Relaxed surfaces of CsBr2Cl5 (P-1)

Miller indices refer to the conventional cell with roughly a = 6.8 Å, b = 7.2 Å, c = 11.9 Å, alpha = 112.0°, beta = 61.6°, gamma = 95.0°. A slab's termination, or an adsorbate's site, needn't be the most stable one. Unless it was free, the lattice is the bulk crystal's, which may come from another functional.

A (1-11) slab (12 Br, 30 Cl and 6 Cs atoms), relaxed in r2SCAN+rVV10:
48
Lattice="9.545 0 0 -3.4811 9.9324 0 0 0 30.9414" pbc="T T F"
Cl -2.164 7.7 7.934
Br -2.756 9.848 8.245
Cl -0.073 2.38 8.461
Cl 3.809 6.427 8.832
Cl -0.425 5.482 9.357
Cs 6.07 3.129 9.922
Cl 2.888 9.512 9.885
Br 1.115 3.873 10.085
Br 4.493 7.827 10.492
Cl 2.714 2.122 10.678
Cs -0.597 8.559 11.02
Cl 6.116 6.28 11.27
Cl 2.011 5.319 11.673
Br 8.551 1.761 12.414
Cl 5.536 9.243 12.376
Cl 8.117 4.032 12.563
Cl 2.071 8.362 13.261
Br 5.108 0.67 13.428
Cl 4.566 3.143 13.447
Cl -1.23 6.988 14.126
Cl 4.083 6.187 14.406
Cs 1.124 3.835 14.897
Cl 1.488 0.267 15.001
Br 5.644 4.61 15.214
Br -0.47 8.474 15.727
Cl 7.167 2.885 15.94
Cs 4.05 9.25 16.044
Cl 1.091 6.897 16.536
Cl 6.403 6.097 16.815
Cl 4.089 0.01 17.495
Br 3.547 2.483 17.513
Cl 3.103 4.723 17.681
Cl -2.943 9.053 18.378
Br 0.104 1.392 18.528
Cl -0.362 3.842 18.565
Cl 3.162 7.765 19.269
Cl -0.942 6.805 19.671
Cs 5.771 4.526 19.921
Cl 5.941 1.031 20.263
Br 0.681 5.258 20.449
Br 4.059 9.212 20.857
Cs 2.585 0.023 21.019
Cl 2.286 3.573 21.057
Cl 5.599 7.603 21.585
Cl 1.365 6.658 22.109
Cl 8.728 0.772 22.48
Br 7.929 3.237 22.696
Cl 7.338 5.385 23.007

A (001) slab (8 Br, 20 Cl and 4 Cs atoms), relaxed in r2SCAN+rVV10:
32
Lattice="6.8535 0 0 -0.5167 7.1381 0 0 0 35.6484" pbc="T T F"
Cl 1.8 6.751 8.13
Cl 5.341 6.334 8.683
Br 0.418 5.972 9.859
Cl 0.816 2.378 10.008
Cs 4.245 2.01 10.577
Cl 2.642 5.617 11.074
Cl 5.996 5.15 11.75
Br 0.902 1.785 12.232
Br 2.589 4.96 13.499
Cl 4.389 1.548 14.046
Cl 0.86 1.189 14.678
Cs 6.061 4.691 15.21
Cl 2.654 4.32 15.711
Br 3.049 0.727 15.881
Cl 4.921 0.156 17.107
Cl 1.078 7.086 17.565
Cl 0.718 3.477 18.083
Cl 4.246 3.269 18.542
Br 6.118 2.698 19.768
Cl 5.996 6.242 19.938
Cs 2.589 5.872 20.438
Cl 1.453 2.235 20.97
Cl 4.778 1.877 21.602
Br 6.061 5.603 22.149
Br 1.411 1.639 23.417
Cl 2.654 5.412 23.898
Cl 6.009 4.946 24.574
Cs 4.922 1.415 25.072
Cl 1.497 1.046 25.641
Br 1.379 4.59 25.789
Cl 3.309 4.229 26.965
Cl -0.003 3.812 27.519

A (011) slab (12 Br, 30 Cl and 6 Cs atoms), relaxed in r2SCAN+rVV10 with the first 26 atoms held:
48
Lattice="6.8535 0 0 0.6523 14.56 0 0 0 32.9635" pbc="T T F"
Cl 1.899 1.821 13.001
Cl 5.434 1.365 13.217
Br 0.452 0.095 13.702
Cl 5.021 8.283 13.657
Cl 1.476 7.56 13.889
Cl 3.311 13.531 14.263
Br 3.683 6.436 14.45
Cl 6.62 12.808 14.495
Cl 5.554 5.166 14.935
Cl 2.235 4.71 15.151
Br 3.239 11.359 15.527
Cl 0.343 2.46 16.324
Cs 3.783 1.873 16.399
Cl 3.275 9.344 16.64
Cs 6.689 9.93 16.564
Br 0.379 0.444 17.437
Cl 1.382 7.094 17.813
Cl 4.918 6.638 18.028
Br 6.789 5.368 18.513
Cl 4.504 13.556 18.468
Cl 0.959 12.832 18.701
Cl 2.142 4.244 19.074
Cl 5.451 3.521 19.307
Br 3.166 11.708 19.262
Cl 5.037 10.439 19.747
Cl 1.719 9.983 19.962
Cl 3.122 11.223 8.332
Cl 6.649 10.524 8.353
Br 1.704 9.414 8.93
Cl 0.474 7.489 9.633
Cl 3.931 8.303 9.587
Br 3.816 6.081 10.644
Cs 4.891 11.134 11.548
Cl 1.463 11.777 11.54
Cl 3.842 3.959 11.637
Cs 0.399 4.82 11.864
Br 1.513 9.77 12.64
Br 2.105 2.034 20.323
Cs 3.219 6.984 21.099
Cl 6.629 7.845 21.326
Cl 2.155 0.027 21.423
Cs 5.58 0.669 21.416
Br 6.655 5.723 22.319
Cl 3.144 4.315 23.33
Cl 6.54 3.501 23.376
Br 1.914 2.39 24.034
Cl 0.496 0.58 24.632
Cl 3.822 1.28 24.611

A (01-1) slab (8 Br, 20 Cl and 4 Cs atoms), relaxed in r2SCAN+rVV10:
32
Lattice="6.8535 0 0 -5.1679 10.4267 0 0 0 30.0612" pbc="T T F"
Cl -1.173 7.775 8.019
Cs 2.279 7.954 9.329
Br -1.157 9.56 9.495
Cl 4.217 4.716 9.908
Cl 0.676 5.036 10.208
Cl 0.696 0.736 10.583
Cl 4.218 1.049 11.078
Br -1.158 5.959 11.23
Br 2.095 2.053 11.999
Cl -3.283 6.844 12.318
Cl 0.239 7.435 12.582
Cl 0.292 3.034 13.074
Cl 3.632 3.269 13.324
Br -3.184 8.959 13.714
Cs 5.431 0.145 14.508
Cl -1.335 5.231 14.99
Cl 1.988 0.375 15.072
Cs 2.075 5.461 15.553
Br -1.332 7.074 16.347
Cl 3.874 2.337 16.737
Cl 0.36 2.572 16.987
Cl 2.099 8.598 17.48
Cl -1.233 9.189 17.743
Br -1.443 3.553 18.062
Br -3.358 10.074 18.831
Cl 3.288 4.557 18.983
Cl -0.044 4.87 19.478
Cl -0.024 0.57 19.853
Cl 3.289 0.89 20.153
Br 3.495 6.473 20.566
Cs 0.059 8.079 20.733
Cl -3.342 8.258 22.042

A (1-12) slab (12 Br, 30 Cl and 6 Cs atoms), relaxed in r2SCAN+rVV10 with the first 22 atoms held:
48
Lattice="9.545 0 0 1.5139 10.453 0 0 0 32.8672" pbc="T T F"
Cl 4.038 1.013 12.967
Cl 8.334 1.867 13.038
Br 5.086 6.677 13.817
Br 1.602 5.409 14.238
Cl 7.898 10.218 15.017
Cl 1.136 0.619 15.088
Cl 4.558 8.546 15.053
Br 9.12 2.386 15.151
Cl 7.611 4.26 15.359
Cl 10.536 7.506 15.482
Cs 4.128 2.99 15.811
Cs 7.11 7.331 17.057
Cl 0.702 2.815 17.386
Cl 3.627 6.061 17.508
Br 2.118 7.935 17.717
Cl 6.68 1.775 17.814
Cl 10.102 9.702 17.779
Cl 3.339 0.103 17.85
Br 9.636 4.913 18.629
Br 6.151 3.644 19.05
Cl 2.903 8.454 19.829
Cl 7.199 9.308 19.9
Cl 7.336 5.356 8.057
Cl 3.538 3.585 8.345
Br 6.825 7.148 9.31
Cl 6.121 2.461 10.155
Br 4.499 4.158 10.299
Cl 2.933 6.003 10.606
Cl 6.114 9.292 10.629
Cs 8.947 4.804 11.132
Cs 2.672 9.099 12.248
Cl 8.807 7.999 12.544
Cl 5.684 4.606 12.56
Br 7.146 9.756 12.847
Cl 2.105 3.533 13.004
Cl 9.133 6.788 19.863
Br 4.092 0.565 20.02
Cl 2.431 2.322 20.323
Cl 5.554 5.715 20.307
Cs 8.566 1.222 20.619
Cs 2.291 5.517 21.735
Cl 5.124 1.029 22.238
Cl 8.305 4.318 22.261
Br 6.739 6.163 22.569
Cl 5.117 7.86 22.712
Br 4.413 3.173 23.557
Cl 7.7 6.736 24.522
Cl 3.901 4.965 24.81

A (111) slab (12 Br, 30 Cl and 6 Cs atoms), relaxed in r2SCAN+rVV10 with the first 16 atoms held:
48
Lattice="10.5247 0 0 1.6347 10.1291 0 0 0 29.4614" pbc="T T F"
Cl 4.092 8.05 12.694
Br 6.375 8.228 12.932
Cl 8.877 8.302 13.161
Cl 1.437 3.836 13.558
Cl 11.884 9.254 13.746
Cl 4.713 4.71 13.931
Cs 8.19 4.714 14.619
Br 9.881 10.064 14.69
Cs 2.627 0.666 14.842
Br 2.571 5.445 14.772
Cl 6.104 0.67 15.531
Cl 11.093 6.255 15.716
Cl 9.38 1.544 15.903
Cl 3.574 7.207 16.3
Br 6.077 7.281 16.53
Cl 8.36 7.459 16.768
Cl 4.803 3.16 7.728
Br 6.983 3.197 8.25
Cl 9.537 3.01 8.794
Cl 3.828 8.901 9.008
Cl 2.125 4.041 9.084
Cl 7.098 9.76 9.388
Br 10.662 4.832 10.031
Br 3.359 0.353 10.232
Cs 10.569 9.672 10.258
Cs 4.981 5.536 10.424
Cl 8.552 5.683 10.954
Cl 1.346 1.151 11.225
Cl 1.352 6.524 11.151
Cl 4.373 2.118 11.73
Br 6.886 2.192 11.998
Cl 9.15 2.353 12.314
Cl 1.668 3.027 17.148
Br 3.932 3.188 17.464
Cl 6.445 3.262 17.731
Cl 9.471 4.229 18.236
Cl 11.1 8.985 18.311
Cl 3.9 9.826 18.507
Cs 7.471 9.973 19.037
Br 7.458 5.027 19.229
Cs 1.883 5.837 19.203
Br 0.155 0.548 19.431
Cl 5.354 5.749 20.073
Cl 8.692 1.339 20.377
Cl 8.624 6.608 20.453
Cl 1.281 2.37 20.668
Br 3.835 2.183 21.211
Cl 6.014 2.22 21.734

A (01-2) slab (12 Br, 30 Cl and 6 Cs atoms), relaxed in r2SCAN+rVV10 with the first 26 atoms held:
48
Lattice="6.8535 0 0 -4.6513 14.489 0 0 0 33.7241" pbc="T T F"
Cl 4.438 3.423 13.373
Cs 2.554 6.812 13.616
Br 2.138 0.016 13.736
Cl 0.902 3.598 13.846
Br -2.587 10.754 13.76
Cl 0.266 0.389 15.043
Br -0.895 7.722 15.129
Br -0.969 3.971 15.153
Cs 0.817 11.663 15.273
Cl 3.585 0.564 15.516
Cl -2.622 11.687 15.864
Cl 3.678 4.432 16.321
Cl 2.485 8.624 16.662
Cl 0.369 4.601 17.062
Cl -0.823 8.793 17.403
Cl 5.477 1.537 17.86
Cl -0.73 12.661 18.208
Cs 2.038 1.561 18.451
Br 3.75 5.503 18.595
Br 3.823 9.254 18.571
Cl 2.588 12.836 18.681
Cl 1.952 9.627 19.878
Br 5.442 2.471 19.964
Br 0.717 13.209 19.988
Cs 0.3 6.412 20.108
Cl -1.583 9.802 20.351
Cl -0.578 12.068 8.145
Cl -1.865 8.431 8.559
Cl 1.447 8.48 9.178
Cs 2.85 11.723 9.215
Br -0.458 9.081 10.314
Br -0.544 13.028 10.275
Cl -2.639 9.595 11.507
Cl -3.844 13.93 11.834
Cl 0.873 9.887 12.183
Cl -0.336 14.042 12.522
Cl -0.866 6.772 13.02
Cl 3.721 6.453 20.704
Cl -1.461 13.672 21.202
Cl 1.981 3.338 21.541
Cl 2.048 13.783 21.89
Cl 5.494 3.629 22.217
Br 3.399 0.197 23.449
Br 3.313 4.144 23.41
Cs 0.004 1.502 24.509
Cl 1.408 4.745 24.546
Cl 4.72 4.794 25.165
Cl 3.432 1.157 25.579

A (110) slab (12 Br, 30 Cl and 6 Cs atoms), relaxed in r2SCAN+rVV10 with the first 18 atoms held:
48
Lattice="11.9045 0 0 -6.2163 8.539 0 0 0 30.535" pbc="T T F"
Cl 3.174 1.399 12.899
Cl 6.631 1.403 12.913
Cl 3.629 4.938 13.48
Cl 9.834 0.934 13.988
Cl -1.615 4.473 14.569
Cl 6.832 4.469 14.555
Cs -5.173 8.069 14.935
Cl -1.716 8.15 15.149
Br 4.753 3.729 15.244
Br 0.424 3.763 15.369
Cl 1.379 7.793 15.909
Cl 2.595 2.883 16.282
Br 3.55 6.913 16.822
Br -0.778 6.947 16.948
Cl 5.691 2.526 17.042
Cs 9.147 2.607 17.256
Cl 5.589 6.203 17.622
Cl 0.357 1.203 18.203
Cl -4.916 8.451 8.605
Cl 1.409 2.794 8.65
Cl 1.395 4.829 8.911
Cl 1.601 7.829 9.514
Cl -1.726 8.082 9.825
Cl 7.811 3.282 10.358
Br 3.661 7.375 10.389
Cs 4.42 3.408 10.454
Br -3.856 7.43 10.468
Cl -1.021 3.002 11.227
Cl 5.85 6.677 11.478
Br 1.113 2.108 12.143
Br 8.726 2.118 12.19
Cl -2.984 6.293 12.376
Cs 0.486 6.376 12.527
Cl -2.889 6.312 17.727
Cl 0.344 5.682 18.63
Cs 3.432 4.251 19.492
Cl 6.21 0.869 19.662
Cl 3.101 0.845 20.033
Br 8.33 0.148 20.125
Cl 6.973 4.671 20.156
Br 0.888 0.128 20.292
Cl -1.607 3.203 20.6
Cl 4.327 7.637 20.681
Cs -1.627 6.509 21.325
Br 0.554 3.669 21.672
Br 6.885 3.799 22.116
Cl -4.761 7.679 22.354
Cl 2.607 4.208 22.731
